Relaxed structures from a DFT study of NiCp2 adsorbed on hydroxylated anatase TiO2(001), with 4.7 terminal OH per nm²

They can include metastable forms and reference structures, such as a clean host or a free molecule. Learned potentials proposed many of the starting structures, and made any amorphous part.

A slab (C10H22NiO78Ti36, net moment 1.3 μB), relaxed in r2SCAN+rVV10 with the first 63 atoms held:
147
Lattice="11.3252 0 0 0 11.3252 0 0 0 33" pbc="T T F"
H 8.209 0.358 5
H 1.219 0.565 5.51
H 5.074 3.08 5.616
O 7.602 0.597 5.709
H 11.316 2.146 5.725
O 0.296 0.587 5.818
O 3.492 0.589 5.821
H 3.692 1.567 5.768
H 7.426 2.144 5.76
O 11.254 3.138 5.788
O 4.137 3.077 5.883
O 7.269 3.125 5.881
O 0.017 5.879 6.621
O 3.733 5.895 6.627
O 7.56 5.909 6.598
O 11.28 9.149 6.622
O 3.805 9.166 6.598
O 7.571 9.197 6.658
Ti 11.31 4.165 7.205
Ti 3.755 10.856 7.22
Ti 7.536 10.867 7.233
Ti 3.772 4.221 7.28
Ti 7.527 4.213 7.252
Ti 11.322 10.812 7.269
Ti -0.001 7.499 7.414
Ti 3.772 7.538 7.405
Ti 7.549 7.511 7.417
O 9.453 11.131 7.65
O 5.666 11.151 7.643
O 1.909 3.917 7.657
O 9.411 4.004 7.693
O 5.644 4.198 7.778
O 5.663 7.532 7.775
O 9.434 7.519 7.785
O 1.884 7.566 7.78
O 1.871 10.9 7.752
O 3.765 3.738 9.233
O 7.541 3.722 9.218
O 11.323 3.737 9.187
O 7.551 11.246 9.197
O 11.315 11.25 9.237
O 3.781 11.277 9.204
O 3.774 7.502 9.328
O 7.546 7.479 9.333
O 11.324 7.494 9.337
Ti 1.874 3.714 9.639
Ti 9.431 3.734 9.633
Ti 5.655 11.305 9.639
Ti 9.438 11.298 9.65
Ti 5.659 3.75 9.663
Ti 1.887 7.501 9.727
Ti 5.658 7.518 9.728
Ti 9.437 7.51 9.728
Ti 1.89 11.271 9.658
O 1.877 1.839 10.058
O 5.665 1.846 10.059
O 9.434 1.844 10.06
O 1.883 5.615 10.093
O 5.657 5.631 10.125
O 9.435 5.617 10.103
O 1.894 9.389 10.119
O 5.66 9.404 10.093
O 9.427 9.398 10.096
O 5.64 11.289 11.611
O 9.436 11.294 11.637
O 1.864 3.721 11.671
O 5.671 3.721 11.694
O 9.432 3.722 11.681
O 1.883 7.512 11.671
O 5.662 7.516 11.703
O 9.431 7.507 11.691
O 1.888 11.296 11.661
Ti 1.881 9.412 12.032
Ti 5.659 9.41 12.023
Ti 9.43 9.411 12.021
Ti 5.649 1.831 12.075
Ti 1.882 1.862 12.094
Ti 9.425 1.86 12.084
Ti 1.879 5.613 12.087
Ti 5.673 5.589 12.118
Ti 9.436 5.597 12.121
O 3.769 9.407 12.429
O 7.544 9.411 12.422
O 11.32 9.39 12.426
O 3.755 1.847 12.539
O 7.55 1.804 12.504
O 11.314 1.796 12.543
O 3.779 5.609 12.524
O 11.323 5.598 12.543
O 7.546 5.618 12.58
O 5.666 1.468 13.987
O 1.897 6.048 13.984
O 1.879 9.416 14
O 9.431 9.423 13.978
O 5.66 9.483 13.986
O 9.411 1.705 14.095
O 1.87 1.753 14.113
O 5.634 5.777 14.119
O 9.458 5.846 14.083
Ti 3.771 9.434 14.332
Ti 7.547 9.402 14.337
Ti 11.314 9.406 14.335
Ti 0.005 1.442 14.496
Ti 3.784 1.444 14.51
Ti 7.542 1.386 14.464
Ti 0.014 6.09 14.506
Ti 3.773 6.093 14.461
Ti 7.561 6.049 14.556
O 3.821 7.778 15.095
O 7.519 7.768 15.118
O 11.304 7.788 15.141
O 3.723 11.081 15.13
O 7.585 11.054 15.133
O 11.309 11.096 15.087
O 4.073 2.493 15.928
O 7.217 2.499 15.907
O 0.311 5.037 15.913
O 3.396 4.985 15.898
O 11.219 2.509 16.022
H 3.858 3.468 15.987
H 0.149 4.053 15.997
H 7.536 4.068 16.048
O 7.6 5.059 16.014
H 6.272 2.511 16.146
H 2.44 4.957 16.095
H 10.428 2.39 16.562
H 2.026 7.882 16.913
H 1.961 10.579 16.875
H 5.506 10.61 16.864
H 5.573 7.916 16.984
C 1.998 8.532 17.774
C 5.553 8.591 17.825
C 1.953 9.948 17.751
C 5.526 10.008 17.759
Ni 3.749 9.293 18.743
C 2.008 8.108 19.139
C 1.968 10.403 19.099
C 5.464 10.502 19.091
C 5.541 8.21 19.202
H 1.97 0.11 19.415
H 5.404 0.216 19.375
H 2.048 7.085 19.477
H 5.545 7.196 19.571
C 1.981 9.262 19.957
C 5.494 9.388 19.984
H 2.004 9.281 21.035
H 5.45 9.438 21.06

A slab (C10H22NiO78Ti36, net moment 2 μB), relaxed in r2SCAN+rVV10 with the first 63 atoms held:
147
Lattice="11.3252 0 0 0 11.3252 0 0 0 33" pbc="T T F"
H 8.209 0.358 5
H 1.219 0.565 5.51
H 5.074 3.08 5.616
O 7.602 0.597 5.709
H 11.316 2.146 5.725
O 0.296 0.587 5.818
O 3.492 0.589 5.821
H 3.692 1.567 5.768
H 7.426 2.144 5.76
O 11.254 3.138 5.788
O 4.137 3.077 5.883
O 7.269 3.125 5.881
O 0.017 5.879 6.621
O 3.733 5.895 6.627
O 7.56 5.909 6.598
O 11.28 9.149 6.622
O 3.805 9.166 6.598
O 7.571 9.197 6.658
Ti 11.31 4.165 7.205
Ti 3.755 10.856 7.22
Ti 7.536 10.867 7.233
Ti 3.772 4.221 7.28
Ti 7.527 4.213 7.252
Ti 11.322 10.812 7.269
Ti -0.001 7.499 7.414
Ti 3.772 7.538 7.405
Ti 7.549 7.511 7.417
O 9.453 11.131 7.65
O 5.666 11.151 7.643
O 1.909 3.917 7.657
O 9.411 4.004 7.693
O 5.644 4.198 7.778
O 5.663 7.532 7.775
O 9.434 7.519 7.785
O 1.884 7.566 7.78
O 1.871 10.9 7.752
O 3.765 3.738 9.233
O 7.541 3.722 9.218
O 11.323 3.737 9.187
O 7.551 11.246 9.197
O 11.315 11.25 9.237
O 3.781 11.277 9.204
O 3.774 7.502 9.328
O 7.546 7.479 9.333
O 11.324 7.494 9.337
Ti 1.874 3.714 9.639
Ti 9.431 3.734 9.633
Ti 5.655 11.305 9.639
Ti 9.438 11.298 9.65
Ti 5.659 3.75 9.663
Ti 1.887 7.501 9.727
Ti 5.658 7.518 9.728
Ti 9.437 7.51 9.728
Ti 1.89 11.271 9.658
O 1.877 1.839 10.058
O 5.665 1.846 10.059
O 9.434 1.844 10.06
O 1.883 5.615 10.093
O 5.657 5.631 10.125
O 9.435 5.617 10.103
O 1.894 9.389 10.119
O 5.66 9.404 10.093
O 9.427 9.398 10.096
O 5.649 11.288 11.607
O 9.447 11.297 11.64
O 1.873 3.721 11.675
O 5.673 3.722 11.695
O 9.426 3.726 11.678
O 1.892 7.509 11.675
O 5.659 7.517 11.701
O 9.429 7.509 11.687
O 1.882 11.292 11.656
Ti 1.889 9.41 12.034
Ti 5.663 9.41 12.023
Ti 9.43 9.415 12.022
Ti 5.659 1.83 12.077
Ti 1.885 1.855 12.104
Ti 9.432 1.868 12.088
Ti 1.881 5.607 12.096
Ti 5.671 5.588 12.12
Ti 9.429 5.603 12.121
O 0 9.377 12.422
O 3.773 9.418 12.432
O 7.547 9.414 12.42
O 3.768 1.847 12.532
O 7.556 1.808 12.513
O 3.778 5.614 12.534
O 11.322 5.596 12.545
O 11.313 1.823 12.55
O 7.54 5.623 12.577
O 5.671 1.438 13.98
O 1.895 6.011 14.008
O 1.883 9.416 14.001
O 9.435 9.421 13.973
O 5.665 9.478 13.98
O 1.885 1.666 14.083
O 9.416 1.734 14.1
O 5.635 5.782 14.119
O 9.448 5.87 14.068
Ti 3.781 9.431 14.342
Ti 7.548 9.409 14.341
Ti 11.318 9.393 14.326
Ti 3.792 1.415 14.5
Ti 7.546 1.395 14.48
Ti 11.312 1.436 14.512
Ti 0.003 6.075 14.507
Ti 3.779 6.092 14.477
Ti 7.557 6.061 14.561
O 3.82 7.777 15.108
O 7.527 7.782 15.13
O 11.298 7.783 15.141
O 7.604 11.057 15.142
O 11.299 11.089 15.08
O 3.742 11.057 15.163
O 4.047 2.488 15.898
O 7.176 2.519 15.892
O 0.193 5.015 15.913
O 3.452 4.986 15.926
H 3.847 3.468 15.968
O 7.617 5.067 16.008
O 0.004 2.445 16.062
H 6.229 2.534 16.123
H 0.073 4.035 16.051
H 7.552 4.076 16.057
H 2.526 5.011 16.22
H 1.933 0.006 16.669
H 1.959 7.802 16.664
H 0.33 2.02 16.868
C 1.673 0.043 17.715
C 1.897 7.802 17.74
H 10.785 11.068 17.715
H 11.042 7.556 18.106
C 0.373 11.223 18.27
H 4.024 8.089 18.355
C 0.712 7.679 18.504
C 2.99 7.961 18.64
H 3.667 0.29 18.683
C 2.6 0.173 18.79
Ni 1.618 9.588 18.917
C 0.501 11.257 19.69
C 1.07 7.759 19.883
C 1.874 0.114 20.007
C 2.48 7.92 19.965
H 11.019 11.153 20.399
H 0.388 7.711 20.718
H 3.056 8.026 20.872
H 2.293 0.168 21

A slab (C10H22NiO78Ti36, net moment 2 μB), relaxed in r2SCAN+rVV10 with the first 63 atoms held:
147
Lattice="11.3252 0 0 0 11.3252 0 0 0 33" pbc="T T F"
H 8.209 0.358 5
H 1.219 0.565 5.51
H 5.074 3.08 5.616
O 7.602 0.597 5.709
H 11.316 2.146 5.725
O 0.296 0.587 5.818
O 3.492 0.589 5.821
H 3.692 1.567 5.768
H 7.426 2.144 5.76
O 11.254 3.138 5.788
O 4.137 3.077 5.883
O 7.269 3.125 5.881
O 0.017 5.879 6.621
O 3.733 5.895 6.627
O 7.56 5.909 6.598
O 11.28 9.149 6.622
O 3.805 9.166 6.598
O 7.571 9.197 6.658
Ti 11.31 4.165 7.205
Ti 3.755 10.856 7.22
Ti 7.536 10.867 7.233
Ti 3.772 4.221 7.28
Ti 7.527 4.213 7.252
Ti 11.322 10.812 7.269
Ti -0.001 7.499 7.414
Ti 3.772 7.538 7.405
Ti 7.549 7.511 7.417
O 9.453 11.131 7.65
O 5.666 11.151 7.643
O 1.909 3.917 7.657
O 9.411 4.004 7.693
O 5.644 4.198 7.778
O 5.663 7.532 7.775
O 9.434 7.519 7.785
O 1.884 7.566 7.78
O 1.871 10.9 7.752
O 3.765 3.738 9.233
O 7.541 3.722 9.218
O 11.323 3.737 9.187
O 7.551 11.246 9.197
O 11.315 11.25 9.237
O 3.781 11.277 9.204
O 3.774 7.502 9.328
O 7.546 7.479 9.333
O 11.324 7.494 9.337
Ti 1.874 3.714 9.639
Ti 9.431 3.734 9.633
Ti 5.655 11.305 9.639
Ti 9.438 11.298 9.65
Ti 5.659 3.75 9.663
Ti 1.887 7.501 9.727
Ti 5.658 7.518 9.728
Ti 9.437 7.51 9.728
Ti 1.89 11.271 9.658
O 1.877 1.839 10.058
O 5.665 1.846 10.059
O 9.434 1.844 10.06
O 1.883 5.615 10.093
O 5.657 5.631 10.125
O 9.435 5.617 10.103
O 1.894 9.389 10.119
O 5.66 9.404 10.093
O 9.427 9.398 10.096
O 5.649 11.287 11.606
O 9.443 11.295 11.639
O 1.876 3.723 11.672
O 5.665 3.722 11.695
O 9.429 3.724 11.681
O 1.888 7.511 11.672
O 5.662 7.517 11.701
O 9.425 7.508 11.689
O 1.881 11.294 11.659
Ti 1.889 9.412 12.033
Ti 5.655 9.409 12.024
Ti 9.429 9.413 12.023
Ti 5.653 1.829 12.075
Ti 1.888 1.861 12.1
Ti 9.432 1.863 12.092
Ti 1.881 5.611 12.091
Ti 5.666 5.589 12.12
Ti 9.431 5.599 12.121
O 3.771 9.414 12.435
O 7.544 9.415 12.422
O 11.321 9.378 12.422
O 3.765 1.84 12.535
O 7.552 1.817 12.511
O 3.777 5.619 12.533
O 11.321 5.595 12.542
O 11.317 1.822 12.55
O 7.54 5.615 12.581
O 5.669 1.421 13.976
O 1.893 6.033 13.993
O 1.881 9.411 13.993
O 9.434 9.424 13.981
O 5.659 9.47 13.983
O 1.887 1.717 14.093
O 9.414 1.688 14.095
O 5.63 5.789 14.121
O 9.451 5.87 14.074
Ti 7.541 9.403 14.337
Ti 11.32 9.394 14.326
Ti 3.772 9.429 14.352
Ti 0.009 1.439 14.509
Ti 3.79 1.414 14.512
Ti 7.54 1.384 14.468
Ti 0.01 6.08 14.503
Ti 3.769 6.099 14.479
Ti 7.552 6.053 14.556
O 3.807 7.779 15.126
O 7.531 7.774 15.13
O 11.308 7.784 15.144
O 7.592 11.046 15.146
O 11.323 11.091 15.077
O 3.724 11.057 15.166
O 4.09 2.492 15.898
O 7.187 2.507 15.886
O 0.244 5.012 15.902
O 3.408 4.966 15.897
H 3.863 3.466 15.961
H 0.08 4.037 16.041
O 7.617 5.061 16.006
H 6.238 2.526 16.114
O 11.289 2.459 16.052
H 7.556 4.07 16.055
H 2.46 4.942 16.123
H 9.375 11.255 16.726
H 10.894 2.068 16.845
H 9.268 7.731 16.85
H 0.591 11.178 17.63
C 9.691 0.002 17.755
H 0.443 7.661 17.814
C 9.548 7.766 17.89
C 11.028 11.282 18.235
C 10.867 7.728 18.403
H 7.743 0.134 18.838
C 8.821 0.093 18.882
H 7.573 7.927 18.919
C 8.648 7.869 18.992
Ni 9.938 9.583 18.982
C 10.98 0.01 19.658
C 10.786 7.814 19.824
C 9.617 0.108 20.054
C 9.412 7.885 20.187
H 0.507 11.301 20.319
H 0.298 7.826 20.505
H 9.255 0.155 21.069
H 9.024 7.971 21.19

A slab (C10H22NiO78Ti36, net moment 2 μB), relaxed in r2SCAN+rVV10 with the first 63 atoms held:
147
Lattice="11.3252 0 0 0 11.3252 0 0 0 33" pbc="T T F"
H 8.209 0.358 5
H 1.219 0.565 5.51
H 5.074 3.08 5.616
O 7.602 0.597 5.709
H 11.316 2.146 5.725
O 0.296 0.587 5.818
O 3.492 0.589 5.821
H 3.692 1.567 5.768
H 7.426 2.144 5.76
O 11.254 3.138 5.788
O 4.137 3.077 5.883
O 7.269 3.125 5.881
O 0.017 5.879 6.621
O 3.733 5.895 6.627
O 7.56 5.909 6.598
O 11.28 9.149 6.622
O 3.805 9.166 6.598
O 7.571 9.197 6.658
Ti 11.31 4.165 7.205
Ti 3.755 10.856 7.22
Ti 7.536 10.867 7.233
Ti 3.772 4.221 7.28
Ti 7.527 4.213 7.252
Ti 11.322 10.812 7.269
Ti -0.001 7.499 7.414
Ti 3.772 7.538 7.405
Ti 7.549 7.511 7.417
O 9.453 11.131 7.65
O 5.666 11.151 7.643
O 1.909 3.917 7.657
O 9.411 4.004 7.693
O 5.644 4.198 7.778
O 5.663 7.532 7.775
O 9.434 7.519 7.785
O 1.884 7.566 7.78
O 1.871 10.9 7.752
O 3.765 3.738 9.233
O 7.541 3.722 9.218
O 11.323 3.737 9.187
O 7.551 11.246 9.197
O 11.315 11.25 9.237
O 3.781 11.277 9.204
O 3.774 7.502 9.328
O 7.546 7.479 9.333
O 11.324 7.494 9.337
Ti 1.874 3.714 9.639
Ti 9.431 3.734 9.633
Ti 5.655 11.305 9.639
Ti 9.438 11.298 9.65
Ti 5.659 3.75 9.663
Ti 1.887 7.501 9.727
Ti 5.658 7.518 9.728
Ti 9.437 7.51 9.728
Ti 1.89 11.271 9.658
O 1.877 1.839 10.058
O 5.665 1.846 10.059
O 9.434 1.844 10.06
O 1.883 5.615 10.093
O 5.657 5.631 10.125
O 9.435 5.617 10.103
O 1.894 9.389 10.119
O 5.66 9.404 10.093
O 9.427 9.398 10.096
O 5.641 11.289 11.611
O 9.438 11.294 11.637
O 1.866 3.721 11.672
O 5.672 3.721 11.694
O 9.433 3.722 11.681
O 1.885 7.512 11.67
O 5.664 7.516 11.702
O 9.433 7.507 11.691
O 1.89 11.296 11.661
Ti 1.883 9.412 12.032
Ti 5.661 9.41 12.023
Ti 9.432 9.411 12.021
Ti 5.651 1.832 12.075
Ti 1.883 1.862 12.094
Ti 9.427 1.86 12.084
Ti 1.881 5.613 12.087
Ti 5.674 5.59 12.118
Ti 9.437 5.597 12.121
O 3.771 9.404 12.429
O 7.546 9.411 12.421
O 11.322 9.389 12.427
O 3.756 1.847 12.54
O 7.551 1.804 12.504
O 11.315 1.796 12.543
O -0.001 5.597 12.544
O 3.78 5.609 12.525
O 7.548 5.618 12.581
O 5.667 1.473 13.988
O 1.899 6.054 13.982
O 1.881 9.418 14
O 9.433 9.422 13.978
O 5.662 9.482 13.985
O 9.412 1.705 14.095
O 1.871 1.752 14.113
O 5.636 5.779 14.119
O 9.46 5.847 14.084
Ti 3.774 9.433 14.333
Ti 7.549 9.402 14.336
Ti 11.316 9.406 14.336
Ti 0.007 1.442 14.496
Ti 3.786 1.445 14.511
Ti 7.544 1.387 14.464
Ti 0.017 6.091 14.506
Ti 3.774 6.095 14.461
Ti 7.563 6.05 14.555
O 3.823 7.779 15.1
O 7.521 7.768 15.119
O 11.307 7.789 15.144
O 3.728 11.081 15.129
O 7.586 11.054 15.131
O 11.311 11.095 15.087
O 4.07 2.493 15.93
O 7.225 2.499 15.909
O 0.318 5.034 15.909
O 3.394 4.984 15.895
O 11.216 2.509 16.021
H 3.856 3.468 15.987
H 0.152 4.051 15.994
H 7.539 4.069 16.048
O 7.601 5.06 16.013
H 2.437 4.954 16.088
H 6.281 2.51 16.152
H 10.423 2.393 16.557
H 1.976 10.466 16.809
H 5.525 10.56 16.834
H 2.054 7.775 16.992
H 5.594 7.869 17.022
C 1.971 9.883 17.717
C 5.545 9.981 17.744
C 2.021 8.468 17.818
C 5.573 8.566 17.846
Ni 3.768 9.287 18.744
C 1.983 10.411 19.035
C 5.482 10.509 19.061
C 2.028 8.121 19.203
C 5.564 8.219 19.231
H 1.983 0.134 19.293
H 5.42 0.23 19.319
H 2.072 7.118 19.599
H 5.571 7.216 19.627
C 2.002 9.319 19.955
C 5.511 9.417 19.982
H 2.025 9.397 21.031
H 5.466 9.495 21.057
